Relaxed structures: Ag2TeI6

In a sheet of Ag2TeI6, one Te atom in 4 was replaced by Sb or Bi. All runs used one cell of 36 atoms, in which the atoms and the in-plane lattice relaxed.

A sheet of Ag2TeI6, relaxed in r2SCAN (our DFT code):
36
Lattice="14.9509 0 0 -7.4754 12.9478 0 0 0 16.5272" pbc="T T F"
I 2.422 0 6.538
I 9.898 0 6.538
I -1.211 2.098 6.538
I 6.264 2.098 6.538
I 2.527 4.376 6.538
I 10.002 4.376 6.538
I -1.315 6.474 6.538
I 6.16 6.474 6.538
I -4.949 8.572 6.538
I 2.527 8.572 6.538
I -1.211 10.85 6.538
I 6.264 10.85 6.538
Te 0 0 8.264
Te 7.475 0 8.264
Ag 3.738 2.158 8.264
Ag 11.213 2.158 8.264
Ag 0 4.316 8.264
Ag 7.475 4.316 8.264
Te -3.738 6.474 8.264
Te 3.738 6.474 8.264
Ag 0 8.632 8.264
Ag 7.475 8.632 8.264
Ag -3.738 10.79 8.264
Ag 3.738 10.79 8.264
I 5.053 0 9.989
I 12.529 0 9.989
I 1.211 2.098 9.989
I 8.687 2.098 9.989
I -2.527 4.376 9.989
I 4.949 4.376 9.989
I 1.315 6.474 9.989
I 8.791 6.474 9.989
I -2.527 8.572 9.989
I 4.949 8.572 9.989
I -6.264 10.85 9.989
I 1.211 10.85 9.989

A sheet of Ag2TeI6, relaxed in PBEsol (our DFT code):
36
Lattice="14.6235 0 0 -7.3118 12.6643 0 0 0 16.5272" pbc="T T F"
I 2.405 0 6.557
I 9.717 0 6.557
I -1.202 2.083 6.557
I 6.109 2.083 6.557
I 2.453 4.25 6.557
I 9.765 4.25 6.557
I -1.251 6.332 6.557
I 6.061 6.332 6.557
I -4.858 8.415 6.557
I 2.453 8.415 6.557
I -1.202 10.582 6.557
I 6.109 10.582 6.557
Te 0 0 8.264
Te 7.312 0 8.264
Ag 3.656 2.111 8.264
Ag 10.968 2.111 8.264
Ag 0 4.221 8.264
Ag 7.312 4.221 8.264
Te -3.656 6.332 8.264
Te 3.656 6.332 8.264
Ag 0 8.443 8.264
Ag 7.312 8.443 8.264
Ag -3.656 10.554 8.264
Ag 3.656 10.554 8.264
I 4.907 0 9.97
I 12.219 0 9.97
I 1.202 2.083 9.97
I 8.514 2.083 9.97
I -2.453 4.25 9.97
I 4.858 4.25 9.97
I 1.251 6.332 9.97
I 8.563 6.332 9.97
I -2.453 8.415 9.97
I 4.858 8.415 9.97
I -6.109 10.582 9.97
I 1.202 10.582 9.97

A sheet of Ag2TeI6, relaxed in r2SCAN+SOC (our DFT code):
36
Lattice="14.9596 0 0 -7.4798 12.9554 0 0 0 16.5272" pbc="T T F"
I 2.433 0 6.534
I 9.912 0 6.534
I -1.216 2.107 6.534
I 6.263 2.107 6.534
I 2.524 4.371 6.534
I 10.003 4.371 6.534
I -1.307 6.478 6.534
I 6.173 6.478 6.534
I -4.956 8.584 6.534
I 2.524 8.584 6.534
I -1.216 10.849 6.534
I 6.263 10.849 6.534
Te 0 0 8.264
Te 7.48 0 8.264
Ag 3.74 2.159 8.264
Ag 11.22 2.159 8.264
Ag 0 4.318 8.264
Ag 7.48 4.318 8.264
Te -3.74 6.478 8.264
Te 3.74 6.478 8.264
Ag 0 8.637 8.264
Ag 7.48 8.637 8.264
Ag -3.74 10.796 8.264
Ag 3.74 10.796 8.264
I 5.047 0 9.993
I 12.527 0 9.993
I 1.216 2.107 9.993
I 8.696 2.107 9.993
I -2.524 4.371 9.993
I 4.956 4.371 9.993
I 1.307 6.478 9.993
I 8.787 6.478 9.993
I -2.524 8.584 9.993
I 4.956 8.584 9.993
I -6.263 10.849 9.993
I 1.216 10.849 9.993

A sheet of Ag2TeI6, relaxed in HSE06 (our DFT code):
36
Lattice="15.0107 0 0 -7.5054 12.9997 0 0 0 16.5272" pbc="T T F"
I 2.399 0 6.552
I 9.904 0 6.552
I -1.2 2.078 6.552
I 6.306 2.078 6.552
I 2.553 4.422 6.552
I 10.058 4.422 6.552
I -1.354 6.5 6.552
I 6.152 6.5 6.552
I -4.952 8.578 6.552
I 2.553 8.578 6.552
I -1.2 10.922 6.552
I 6.306 10.922 6.552
Te 0 0 8.264
Te 7.505 0 8.264
Ag 3.753 2.167 8.264
Ag 11.258 2.167 8.264
Ag 0 4.333 8.264
Ag 7.505 4.333 8.264
Te -3.753 6.5 8.264
Te 3.753 6.5 8.264
Ag 0 8.666 8.264
Ag 7.505 8.666 8.264
Ag -3.753 10.833 8.264
Ag 3.753 10.833 8.264
I 5.106 0 9.975
I 12.612 0 9.975
I 1.2 2.078 9.975
I 8.705 2.078 9.975
I -2.553 4.422 9.975
I 4.952 4.422 9.975
I 1.354 6.5 9.975
I 8.859 6.5 9.975
I -2.553 8.578 9.975
I 4.952 8.578 9.975
I -6.306 10.922 9.975
I 1.2 10.922 9.975

A sheet of Ag2TeI6, relaxed in PBEsol+D3 (SIESTA):
36
Lattice="14.4757 0 0 -7.2379 12.5364 0 0 0 16.5272" pbc="T T F"
I 2.397 0 6.497
I 9.635 0 6.497
I -1.199 2.076 6.497
I 6.039 2.076 6.497
I 2.42 4.192 6.497
I 9.658 4.192 6.497
I -1.222 6.268 6.497
I 6.016 6.268 6.497
I -4.818 8.344 6.497
I 2.42 8.344 6.497
I -1.199 10.46 6.497
I 6.039 10.46 6.497
Te 0 0 8.264
Te 7.238 0 8.264
Ag 3.619 2.089 8.264
Ag 10.857 2.089 8.264
Ag 0 4.179 8.264
Ag 7.238 4.179 8.264
Te -3.619 6.268 8.264
Te 3.619 6.268 8.264
Ag 0 8.358 8.264
Ag 7.238 8.358 8.264
Ag -3.619 10.447 8.264
Ag 3.619 10.447 8.264
I 4.841 0 10.03
I 12.079 0 10.03
I 1.199 2.076 10.03
I 8.436 2.076 10.03
I -2.42 4.192 10.03
I 4.818 4.192 10.03
I 1.222 6.268 10.03
I 8.46 6.268 10.03
I -2.42 8.344 10.03
I 4.818 8.344 10.03
I -6.039 10.46 10.03
I 1.199 10.46 10.03

Sb substituting for Te in a sheet of Ag2TeI6, 1 in 4, relaxed in r2SCAN (our DFT code):
36
Lattice="14.8881 0 0 -7.4441 12.8935 0 0 0 16.5272" pbc="T T F"
I 2.46 0 6.494
I 9.83 0 6.495
I -1.23 2.131 6.494
I 2.529 4.381 6.495
I -4.915 8.513 6.495
I 6.214 10.763 6.494
I 6.202 2.098 6.562
I 9.97 4.322 6.562
I -1.284 6.42 6.562
I 6.16 6.474 6.562
I 2.526 8.572 6.562
I -1.242 10.796 6.562
Sb 0 0 8.264
Te 7.444 0 8.264
Ag 3.63 2.096 8.264
Ag 11.258 2.096 8.264
Ag 0 4.191 8.264
Ag 7.444 4.298 8.264
Te -3.722 6.447 8.264
Te 3.722 6.447 8.264
Ag 0 8.596 8.264
Ag 7.444 8.702 8.264
Ag -3.814 10.798 8.264
Ag 3.814 10.798 8.264
I 5.058 0 10.033
I 12.428 0 10.033
I 1.23 2.131 10.033
I 8.686 2.098 9.966
I 4.918 4.322 9.966
I -2.529 4.381 10.033
I 1.284 6.42 9.966
I 8.728 6.474 9.966
I 4.915 8.513 10.033
I -2.526 8.572 9.966
I -6.214 10.763 10.033
I 1.242 10.796 9.966

Sb substituting for Te in a sheet of Ag2TeI6, 1 in 4, relaxed in PBEsol (our DFT code):
36
Lattice="14.5473 0 0 -7.2736 12.5983 0 0 0 16.5272" pbc="T T F"
I 2.435 0 6.501
I 9.647 0 6.517
I -1.217 2.108 6.501
I 2.45 4.243 6.517
I -4.824 8.355 6.517
I 6.056 10.49 6.501
I 6.042 2.085 6.579
I 9.72 4.19 6.579
I -1.215 6.275 6.579
I 6.059 6.323 6.579
I 2.447 8.409 6.579
I -1.232 10.513 6.579
Sb 0 0 8.264
Te 7.274 0 8.264
Ag 3.548 2.048 8.264
Ag 11 2.048 8.264
Ag 0 4.097 8.264
Ag 7.274 4.199 8.264
Te -3.637 6.299 8.264
Te 3.637 6.299 8.264
Ag 0 8.399 8.264
Ag 7.274 8.502 8.264
Ag -3.726 10.55 8.264
Ag 3.726 10.55 8.264
I 8.505 2.085 9.949
I 4.827 4.19 9.949
I 1.215 6.275 9.949
I 8.488 6.323 9.949
I -2.447 8.409 9.949
I 1.232 10.513 9.949
I 4.9 0 10.01
I 12.113 0 10.026
I 1.217 2.108 10.026
I -2.45 4.243 10.01
I 4.824 8.355 10.01
I -6.056 10.49 10.026

Sb substituting for Te in a sheet of Ag2TeI6, 1 in 4, relaxed in HSE06 (our DFT code):
36
Lattice="14.9879 0 0 -7.494 12.9799 0 0 0 16.5272" pbc="T T F"
I 2.387 0 6.546
I 9.891 0 6.548
I -1.194 2.067 6.546
I 2.548 4.414 6.548
I -4.946 8.566 6.548
I 6.3 10.913 6.546
I 6.289 2.075 6.554
I 10.046 4.409 6.554
I -1.348 6.484 6.554
I 6.146 6.496 6.554
I 2.552 8.571 6.554
I -1.205 10.905 6.554
Sb 0 0 8.264
Te 7.494 0 8.264
Ag 3.712 2.143 8.264
Ag 11.276 2.143 8.264
Ag 0 4.286 8.264
Ag 7.494 4.327 8.264
Te -3.747 6.49 8.264
Te 3.747 6.49 8.264
Ag 0 8.653 8.264
Ag 7.494 8.694 8.264
Ag -3.782 10.837 8.264
Ag 3.782 10.837 8.264
I 5.097 0 9.98
I 12.601 0 9.981
I 1.194 2.067 9.981
I 8.699 2.075 9.973
I -2.548 4.414 9.98
I 4.942 4.409 9.973
I 1.348 6.484 9.973
I 8.841 6.496 9.973
I -2.552 8.571 9.973
I 4.946 8.566 9.98
I -6.3 10.913 9.981
I 1.205 10.905 9.973

Sb substituting for Te in a sheet of Ag2TeI6, 1 in 4, relaxed in PBEsol+D3 (SIESTA):
36
Lattice="14.4152 0 0 -7.2076 12.4839 0 0 0 16.5272" pbc="T T F"
I 2.413 0 6.443
I -1.207 2.09 6.443
I 6.001 10.394 6.443
I 9.584 0 6.468
I 5.986 2.08 6.514
I 9.621 4.144 6.514
I 2.416 4.184 6.468
I -1.192 6.224 6.514
I 6.016 6.26 6.514
I -4.792 8.3 6.468
I 2.413 8.34 6.514
I -1.221 10.404 6.514
Sb 0 0 8.264
Te 7.208 0 8.264
Ag 3.525 2.035 8.264
Ag 10.89 2.035 8.264
Ag 0 4.071 8.264
Ag 7.208 4.161 8.264
Te -3.604 6.242 8.264
Te 3.604 6.242 8.264
Ag 0 8.323 8.264
Ag 7.208 8.413 8.264
Ag -3.682 10.449 8.264
Ag 3.682 10.449 8.264
I 8.429 2.08 10.013
I 4.795 4.144 10.013
I 1.192 6.224 10.013
I 8.399 6.26 10.013
I -2.413 8.34 10.013
I 1.221 10.404 10.013
I 4.831 0 10.059
I 12.002 0 10.085
I 1.207 2.09 10.085
I -2.416 4.184 10.059
I 4.792 8.3 10.059
I -6.001 10.394 10.085

Bi substituting for Te in a sheet of Ag2TeI6, 1 in 4, relaxed in r2SCAN (our DFT code):
36
Lattice="14.9164 0 0 -7.4582 12.918 0 0 0 16.5272" pbc="T T F"
I 2.517 0 6.477
I 9.846 0 6.497
I -1.259 2.18 6.477
I 2.535 4.391 6.497
I -4.923 8.527 6.497
I 6.199 10.738 6.477
I 6.223 2.106 6.563
I 9.981 4.337 6.563
I -1.288 6.442 6.563
I 6.17 6.476 6.563
I 2.523 8.581 6.563
I -1.235 10.812 6.563
Bi 0 0 8.264
Te 7.458 0 8.264
Ag 3.646 2.105 8.264
Ag 11.271 2.105 8.264
Ag 0 4.21 8.264
Ag 7.458 4.306 8.264
Te -3.729 6.459 8.264
Te 3.729 6.459 8.264
Ag 0 8.612 8.264
Ag 7.458 8.708 8.264
Ag -3.812 10.813 8.264
Ag 3.812 10.813 8.264
I 5.07 0 10.03
I 8.693 2.106 9.964
I 4.935 4.337 9.964
I -2.535 4.391 10.03
I 1.288 6.442 9.964
I 8.746 6.476 9.964
I 4.923 8.527 10.03
I -2.523 8.581 9.964
I 1.235 10.812 9.964
I 12.399 0 10.051
I 1.259 2.18 10.051
I -6.199 10.738 10.051

Bi substituting for Te in a sheet of Ag2TeI6, 1 in 4, relaxed in PBEsol (our DFT code):
36
Lattice="14.5765 0 0 -7.2882 12.6236 0 0 0 16.5272" pbc="T T F"
I 2.49 0 6.484
I 9.67 0 6.527
I -1.245 2.156 6.484
I 2.453 4.249 6.527
I -4.835 8.375 6.527
I 6.043 10.468 6.484
I 6.068 2.092 6.577
I 9.731 4.209 6.577
I -1.222 6.301 6.577
I 6.066 6.323 6.577
I 2.442 8.415 6.577
I -1.22 10.531 6.577
Bi 0 0 8.264
Te 7.288 0 8.264
Ag 3.567 2.059 8.264
Ag 11.01 2.059 8.264
Ag 0 4.119 8.264
Ag 7.288 4.208 8.264
Te -3.644 6.312 8.264
Te 3.644 6.312 8.264
Ag 0 8.416 8.264
Ag 7.288 8.505 8.264
Ag -3.721 10.564 8.264
Ag 3.721 10.564 8.264
I 8.509 2.092 9.95
I 4.846 4.209 9.95
I 1.222 6.301 9.95
I 8.51 6.323 9.95
I -2.442 8.415 9.95
I 1.22 10.531 9.95
I 4.906 0 10
I 12.087 0 10.043
I 1.245 2.156 10.043
I -2.453 4.249 10
I 4.835 8.375 10
I -6.043 10.468 10.043

Bi substituting for Te in a sheet of Ag2TeI6, 1 in 4, relaxed in r2SCAN+SOC (our DFT code):
36
Lattice="14.93 0 0 -7.465 12.9298 0 0 0 16.5272" pbc="T T F"
I 2.534 0 6.479
I 9.871 0 6.501
I -1.267 2.195 6.479
I 2.529 4.381 6.501
I -4.936 8.549 6.501
I 6.198 10.735 6.479
I 6.232 2.114 6.553
I 9.983 4.34 6.553
I -1.285 6.454 6.553
I 6.18 6.475 6.553
I 2.518 8.59 6.553
I -1.233 10.816 6.553
Bi 0 0 8.264
Te 7.465 0 8.264
Ag 3.662 2.114 8.264
Ag 11.268 2.114 8.264
Ag 0 4.228 8.264
Ag 7.465 4.31 8.264
Te -3.733 6.465 8.264
Te 3.733 6.465 8.264
Ag 0 8.62 8.264
Ag 7.465 8.701 8.264
Ag -3.803 10.816 8.264
Ag 3.803 10.816 8.264
I 5.059 0 10.026
I 12.396 0 10.048
I 8.698 2.114 9.974
I 1.267 2.195 10.048
I 4.947 4.34 9.974
I -2.529 4.381 10.026
I 1.285 6.454 9.974
I 8.75 6.475 9.974
I 4.936 8.549 10.026
I -2.518 8.59 9.974
I -6.198 10.735 10.048
I 1.233 10.816 9.974

Bi substituting for Te in a sheet of Ag2TeI6, 1 in 4, relaxed in PBEsol+D3 (SIESTA):
36
Lattice="14.4377 0 0 -7.2189 12.5035 0 0 0 16.5272" pbc="T T F"
I 2.46 0 6.422
I -1.23 2.13 6.422
I 5.989 10.373 6.422
I 9.606 0 6.479
I 6.009 2.085 6.512
I 2.416 4.185 6.479
I 9.627 4.161 6.512
I -1.199 6.247 6.512
I 6.02 6.257 6.512
I -4.803 8.319 6.479
I 2.408 8.342 6.512
I -1.21 10.418 6.512
Bi 0 0 8.264
Te 7.219 0 8.264
Ag 3.542 2.045 8.264
Ag 10.896 2.045 8.264
Ag 0 4.09 8.264
Ag 7.219 4.168 8.264
Te -3.609 6.252 8.264
Te 3.609 6.252 8.264
Ag 0 8.336 8.264
Ag 7.219 8.413 8.264
Ag -3.677 10.458 8.264
Ag 3.677 10.458 8.264
I 4.832 0 10.048
I 8.429 2.085 10.015
I -2.416 4.185 10.048
I 4.81 4.161 10.015
I 1.199 6.247 10.015
I 8.418 6.257 10.015
I -2.408 8.342 10.015
I 4.803 8.319 10.048
I 1.21 10.418 10.015
I 11.978 0 10.105
I 1.23 2.13 10.105
I -5.989 10.373 10.105
